Relaxed structures from a DFT study of interstitial H near the interface of amorphous HfO2 on amorphous Al2O3

They can include metastable forms and reference structures, such as a clean host or a free molecule. Learned potentials proposed many of the starting structures, and made any amorphous part.

A periodic cell (Al104HHf80O316, charge -1), relaxed in HSE06:
501
Lattice="11 11 0 -11 11 0 0 0 23.3476" pbc="T T T"
Al 3.31 7.169 0.015
O 0.74 15.525 0.119
O 0.755 4.538 0.151
Hf 0.008 17.577 0.165
Al 3.239 18.206 0.178
Hf 0.022 6.569 0.273
Hf 1.219 9.545 0.304
Hf -6.302 13.263 0.442
Hf 4.722 13.284 0.421
Hf 1.163 20.563 0.395
O -1.317 3.069 0.501
O 3.754 5.464 0.534
O -8.596 11.208 0.546
O 2.422 11.214 0.465
O -1.325 14.049 0.533
O 7.069 7.239 0.608
O -3.991 7.257 0.63
O 3.732 16.513 0.63
Hf -2.833 12.803 0.824
Hf 8.19 12.817 0.786
Hf 4.522 10.002 0.965
Hf 8.058 8.915 1.095
Hf -6.544 10.029 1.091
O -1.031 19.152 1.143
O 1.701 7.646 1.165
O -1.085 8.15 1.2
Hf -3.016 8.944 1.162
O 1.512 18.659 1.175
O 4.406 7.818 1.339
O 8.571 10.95 1.429
O -6.639 7.855 1.505
O -2.46 10.94 1.494
O -3.516 5.007 1.594
O -3.519 15.983 1.609
O 0.983 1.968 1.667
O 1.005 12.967 1.657
Hf 5.359 5.816 1.85
O 6.287 9.82 1.806
Hf -5.57 5.823 1.864
O 5.095 14.74 1.934
O -0.814 5.61 2.018
O -4.76 9.838 1.989
O -6.626 12.097 2.012
O 4.419 12.107 1.966
O -5.944 14.726 1.951
O -0.751 16.677 2.029
Hf 0.076 14.794 2.122
Hf 0.081 3.783 2.158
O 0.793 9.945 2.263
O 0.663 20.964 2.289
O 3.345 9.914 2.581
O -3.955 12.734 2.61
O 7.093 12.742 2.597
O -7.798 9.92 2.689
Hf 2.346 11.737 2.716
Hf -8.697 11.777 2.768
O 1.694 15.401 2.978
Hf -0.072 19.151 3.023
O 1.635 4.415 3.094
Hf 2.906 7.967 3.067
Hf -0.346 8.436 3.136
O 8.382 9.017 3.144
O -2.601 9.054 3.234
O 3.901 6.237 3.312
Hf -2.548 16.288 3.348
Hf -2.525 5.267 3.355
Hf 7.396 10.859 3.357
O -1.448 3.456 3.516
O -4.301 6.498 3.494
Hf -7.688 8.06 3.528
Hf -3.63 10.909 3.52
O -1.428 14.524 3.537
O 4.155 17.242 3.516
O -4.403 17.465 3.501
Hf 5.326 13.595 3.642
O 1.153 7.289 3.712
Hf -5.685 13.62 3.666
O 1.539 18.177 3.686
O -7.504 12.818 4.145
O 3.504 12.784 4.092
O -1.491 17.974 4.135
O -1.514 6.976 4.161
H -6.147 9.103 4.206
O -3.916 3.936 4.307
O -3.893 14.96 4.33
O -1.966 11.627 4.406
O 1.276 11.868 4.401
O 8.988 11.503 4.465
O -9.733 11.839 4.468
Hf 2.617 16.103 4.537
Hf 2.674 5.085 4.64
O 4.521 15.137 4.602
O -6.432 15.214 4.627
Hf 7.511 7.944 4.713
O 6.383 9.738 4.743
Hf -3.398 7.89 4.83
O 3.303 8.503 4.921
O -0.086 20.044 4.866
O -0.248 9.221 4.961
Hf -2.578 13.531 5.045
Hf 8.432 13.456 5.02
O -4.506 12.497 5.08
O 6.486 12.527 5.138
O -4.131 9.829 5.314
Hf -5.209 5.491 5.521
Hf 10.779 10.986 5.453
Hf -0.204 11.153 5.466
O 1.878 14.496 5.521
O 1.948 3.463 5.594
O -3.153 5.928 5.643
O -7.803 8.069 5.571
Hf -5.224 16.564 5.63
O -3.18 17.03 5.689
O -5.121 7.516 5.928
O 5.846 7.586 5.911
O 1.422 6.025 6.041
Hf 4.685 9.27 6.032
O 1.371 17.026 5.966
O -0.705 1.981 6.143
O -0.854 5.028 6.058
Hf -0.386 7.149 6.058
O -6.792 11.186 6.085
O 4.188 11.234 6.082
Hf -8.361 12.563 6.108
Hf 2.653 12.627 6.052
Hf -0.486 18.213 6.098
Hf -6.229 9.219 6.171
O -0.715 13.097 6.168
O -0.901 16.128 6.167
O -2.333 19.64 6.162
O -2.217 8.37 6.359
O 3.883 5.842 6.484
O 3.934 16.564 6.647
O -9.569 10.953 6.807
O 1.42 11.041 6.806
O -2.827 3.123 6.87
O 4.298 13.749 6.874
O -2.875 14.188 6.895
Hf 0.689 4.117 7.026
O -6.627 13.777 6.983
Hf 0.692 15.165 7.017
Hf -5.355 12.2 7.235
Hf 5.658 12.237 7.195
O 0.979 8.214 7.282
O 0.895 19.18 7.336
O -4.625 4.962 7.413
Hf -2.497 5.048 7.442
Hf -3.073 9.828 7.402
O -1.106 10.636 7.358
O 9.932 10.581 7.398
Hf 2.647 18.009 7.449
O -3.274 11.832 7.494
O -4.675 16.011 7.505
Hf -2.536 16.12 7.494
Hf 7.941 9.816 7.567
O 7.745 11.797 7.551
Hf 2.603 6.949 7.662
O 5.904 10.115 7.675
O 1.616 2.377 7.83
O 3.739 8.688 7.846
O -5.119 10.105 7.796
O 1.623 13.446 7.81
O -1.198 6.732 7.871
O -1.47 17.977 7.862
O -7.25 8.679 7.982
Hf -1.529 1.761 8.056
Hf -1.573 12.808 8.071
Hf 0.646 9.945 8.331
Hf 4.747 15.171 8.329
O 1.571 16.417 8.343
O -0.888 3.774 8.391
O 1.572 5.312 8.394
O -0.904 14.826 8.408
Hf 0.674 20.913 8.388
Hf -6.103 15.04 8.588
O -7.111 11.789 8.677
O 3.903 11.811 8.671
O 5.927 13.511 8.813
O -4.994 13.367 8.925
O -2.663 9.155 9.231
O 4.148 5.899 9.301
O -0.015 11.811 9.338
O 4.133 16.957 9.314
O 0.011 0.791 9.366
O 8.366 9.253 9.371
Hf 4.299 9.951 9.428
O -2.614 5.454 9.493
Hf -6.697 9.942 9.509
O -2.61 16.485 9.535
Hf -8.777 12.648 9.628
Hf 2.243 12.691 9.593
O 3.24 14.529 9.613
O 3.22 3.5 9.672
O 2.126 10.346 9.707
Hf -1.562 7.309 9.8
O -8.862 10.35 9.774
O 2.247 7.297 9.918
O -0.008 8.689 9.879
Hf -1.584 18.358 9.882
O -0.022 19.698 9.932
O -2.11 2.178 9.966
O 5.776 8.489 10.029
O -2.11 13.208 9.976
O -5.207 8.473 10.086
O 2.198 18.333 10.064
Hf 2.239 16.287 10.243
Hf 2.217 5.218 10.289
O 5.867 11.013 10.393
Hf -1.423 4.048 10.505
O -5.117 10.969 10.463
Hf -1.395 15.082 10.516
O 0.808 3.791 10.557
O 0.829 14.854 10.555
Hf 5.54 13.031 10.767
O -5.371 14.999 10.777
Hf -6.457 7.142 10.917
Hf 4.529 7.154 10.864
Hf -5.417 12.913 10.876
O 5.59 15.044 10.862
O -0.479 6.042 10.988
Hf -3.697 9.594 11.002
O -0.515 17.071 11.038
Hf 7.226 9.653 11.067
O 3.618 8.971 11.224
O 3.697 12.527 11.237
Hf -0.796 0.838 11.293
Hf 1.509 8.892 11.319
O -7.352 8.971 11.297
Hf -0.789 11.873 11.273
O -7.293 12.484 11.261
Hf 1.536 19.869 11.379
O -2.589 7.866 11.457
O -2.647 18.902 11.498
O 1.281 1.453 11.593
O 1.288 12.478 11.553
O -2.719 11.281 11.731
O 8.272 11.272 11.763
O -2.739 4.452 12.045
O 3.216 5.958 12.008
O 6.135 6.508 12.01
O -2.751 15.442 12.036
Al -4.476 15.77 12.035
O 3.221 16.93 12.037
O -0.839 2.703 12.096
Al -4.471 4.777 12.079
O -4.836 6.521 12.055
O -0.006 10.13 12.083
O -0.816 13.729 12.085
O -0.019 21.116 12.119
Al 0.861 3.181 12.228
Al 0.884 14.212 12.212
O 6.458 13.066 12.628
Al -0.258 6.271 12.742
Al -8.271 12.21 12.746
Al 2.733 12.225 12.716
O -4.535 13.068 12.688
O 1.112 7.448 12.804
Al -0.263 17.277 12.788
O 1.107 18.445 12.874
Al -3.479 7.352 12.956
O -4.094 9.108 12.969
O 6.803 9.107 12.994
Al -3.533 18.346 12.968
O 0.63 4.775 13.105
O 0.614 15.774 13.132
O -8.88 10.468 13.236
O 2.115 10.487 13.223
Al -2.88 12.319 13.3
Al 8.109 12.347 13.293
O 2.222 2.91 13.369
O 2.216 13.905 13.371
O -1.921 6.345 13.559
Al 2.731 6.616 13.624
O 4.229 11.66 13.648
O -1.952 17.345 13.569
Al 2.735 17.601 13.644
O -6.768 11.658 13.674
O -1.168 11.746 13.658
O 9.819 11.743 13.677
O -4.427 15.603 13.828
O -4.407 4.601 13.866
Al 0.332 10.678 13.865
Al -2.639 15.542 13.949
Al 0.325 21.67 13.874
Al -2.621 4.551 13.965
O -7.474 8.193 14.02
O 3.52 8.21 14.003
Al 5.621 12.571 14.133
Al -5.368 12.538 14.193
O -2.374 2.814 14.278
Al -7.431 10.019 14.271
Al 3.562 10.04 14.264
O -2.373 13.807 14.266
O 4.362 5.881 14.479
O -3.972 11.462 14.505
O 7.006 11.492 14.499
O 4.373 16.877 14.506
Al -4.158 9.691 14.642
Al 1.507 4.081 14.682
O -4.239 7.335 14.735
O 6.734 7.303 14.731
Al 6.813 9.731 14.655
Al 1.498 15.076 14.685
O 0.851 1.194 14.903
Al -0.796 2.11 14.908
O 0.841 12.197 14.914
Al -0.797 13.111 14.909
Al -6.105 7.542 15.028
Al 4.879 7.546 15.018
O 1.94 5.833 15.072
Al -5.615 15.624 15.106
Al 5.388 15.616 15.126
O 1.94 16.821 15.087
O -0.188 9.636 15.205
O -0.197 20.631 15.212
O -0.18 3.805 15.349
O -5.82 9.51 15.273
O 5.163 9.51 15.295
O -5.771 13.82 15.362
O 5.226 13.808 15.367
O -0.184 14.795 15.366
O -2.778 9.178 15.631
O 8.204 9.175 15.603
O -2.58 5.204 15.799
O -7.951 10.787 15.794
O 3.058 10.816 15.787
O -2.593 16.189 15.788
Al -2.798 7.303 15.891
Al -2.807 18.29 15.866
O 2.39 3.185 15.995
Al -8.818 12.33 16.048
Al 2.177 12.347 16.045
O 2.391 14.194 15.997
O -1.026 7.078 16.211
O -1.036 18.072 16.203
Al 9.312 10.405 16.332
O -1.398 12.202 16.309
O 9.62 12.203 16.312
Al -0.766 5.18 16.437
Al -1.683 10.408 16.355
Al -0.782 16.167 16.439
Al 0.049 8.455 16.495
Al 0.042 19.447 16.502
O 4.307 7.345 16.683
O -6.661 7.376 16.698
Al 2.257 6.249 16.809
Al 2.226 17.24 16.817
O -5.163 15.869 16.869
O 5.842 15.885 16.88
Al -6.643 10.309 16.991
Al 4.338 10.316 17.002
Al -5.507 13.422 17.132
Al 5.494 13.412 17.142
O 1.614 7.917 17.151
O 1.616 18.917 17.156
Al -3.375 4.662 17.328
O 5.279 11.743 17.336
O -5.723 11.754 17.267
Al -3.375 15.645 17.323
O 0.711 5.502 17.36
O -3.764 13.84 17.364
O 7.239 13.85 17.359
O 0.685 16.506 17.371
O -3.632 7.162 17.496
O -3.65 18.151 17.472
O -0.641 9.702 17.632
O -2.98 10.956 17.641
O 7.999 10.963 17.597
Al -2.509 12.638 17.569
Al 8.49 12.641 17.554
O -0.665 20.697 17.621
Al 2.526 3.379 17.785
Al -5.366 7.642 17.826
Al 5.612 7.62 17.809
O -8.538 12.54 17.759
O 2.463 12.554 17.756
Al 2.53 14.391 17.787
O -1.42 4.38 17.941
O 3.179 5.171 17.892
O -1.442 15.348 17.929
O 3.175 16.188 17.893
O 5.522 9.339 18.025
O -5.449 9.364 18.026
O -8.011 10.065 18.222
O 2.95 10.074 18.206
Al 4.89 4.975 18.44
O -6.605 14.165 18.407
O 4.393 14.183 18.405
Al 4.887 15.999 18.446
Al 2.104 8.66 18.684
Al -4.101 10.226 18.738
Al 6.878 10.234 18.697
Al 2.134 19.654 18.689
O 1.16 3.546 18.959
Al 0.143 5.048 19.038
O 1.161 14.557 18.957
Al 0.129 16.055 19.049
O -1.871 2.041 19.119
O -3.391 5.117 19.07
O -1.884 13.027 19.142
O -3.4 16.106 19.063
O -5.68 6.597 19.184
O 5.314 6.57 19.167
Al -0.315 10.374 19.247
Al -0.309 21.377 19.221
Al -2.997 6.947 19.289
Al -8.313 11.497 19.264
Al 2.677 11.517 19.251
Al -2.996 17.944 19.252
O -1.276 6.864 19.53
O -3.352 8.827 19.541
O 7.659 8.835 19.493
O -1.264 17.817 19.457
Al -2.187 3.828 19.575
O -10.143 11.625 19.57
O 0.845 11.635 19.567
Al -2.199 14.816 19.579
O 0.667 19.975 19.635
O 0.669 8.981 19.683
O 3.05 7.922 19.942
O 1.111 6.253 19.976
O 1.115 17.239 20.003
O 3.035 18.935 19.992
O -4.307 11.416 20.112
O 6.705 11.422 20.079
Al 1.006 2.303 20.199
Al 0.989 13.315 20.197
O -8.242 12.993 20.283
O 2.743 13.01 20.288
O -5.646 15.421 20.27
O 5.338 15.452 20.269
O -1.57 10.749 20.406
O 9.438 10.763 20.368
Al -7.023 14.213 20.401
Al 3.96 14.239 20.407
Al -0.014 18.549 20.408
Al -0.002 7.552 20.475
O 3.773 10.655 20.535
Al -2.742 12.261 20.546
Al 8.266 12.271 20.515
O -0.752 15.202 20.543
O -0.753 4.226 20.551
O -7.251 10.636 20.594
Al 2.688 6.317 20.786
O 7.82 14.03 20.834
Al 2.685 17.34 20.839
O -3.172 14.023 20.866
Al -5.306 6.099 21.004
Al 5.72 6.078 20.977
O -3.74 6.954 21.033
O -3.735 17.962 20.985
O 2.986 4.541 21.129
Al 3.982 8.894 21.126
Al -3.765 8.691 21.247
Al 7.248 8.701 21.201
Al -7.034 8.873 21.212
Al 5.287 11.306 21.234
O 2.992 15.566 21.173
Al -5.725 11.272 21.285
O 5.06 13.258 21.42
O -5.342 9.369 21.524
O 5.664 9.37 21.492
O -5.946 13.236 21.456
Al 6.386 14.493 21.634
O 4.324 6.967 21.706
Al -4.617 14.476 21.657
O -6.684 6.987 21.758
O 0.502 2.444 21.908
O 0.484 13.418 21.911
Al 9.53 10.604 22.117
O -0.029 19.069 22.099
O 0.037 8.096 22.185
Al -1.491 10.585 22.156
O -2.533 11.991 22.321
O 8.493 12.011 22.282
Al -0.624 3.888 22.358
O -4.634 5.088 22.427
O 1.942 6.372 22.432
O 8.362 9.304 22.428
Al -0.645 14.858 22.357
O -4.625 16.084 22.415
O -2.664 9.293 22.494
O 1.949 17.398 22.484
O -1.575 5.552 22.735
O -1.606 16.484 22.724
O 3.142 8.975 22.772
O -10.929 10.961 22.839
Al 2.509 4.586 22.903
O -7.861 8.974 22.887
O 0.048 10.932 22.87
Al 2.521 15.613 22.948
O 5.19 11.388 23.007
O -5.828 11.349 23.073
O -8.16 13.824 23.244
O 2.855 13.851 23.25
Al 1.354 1.592 23.279
Al -3.247 5.756 23.326
Al 1.384 12.619 23.274
O -4.373 13.707 23.311
O 6.646 13.713 23.281
Al -3.25 16.717 23.341
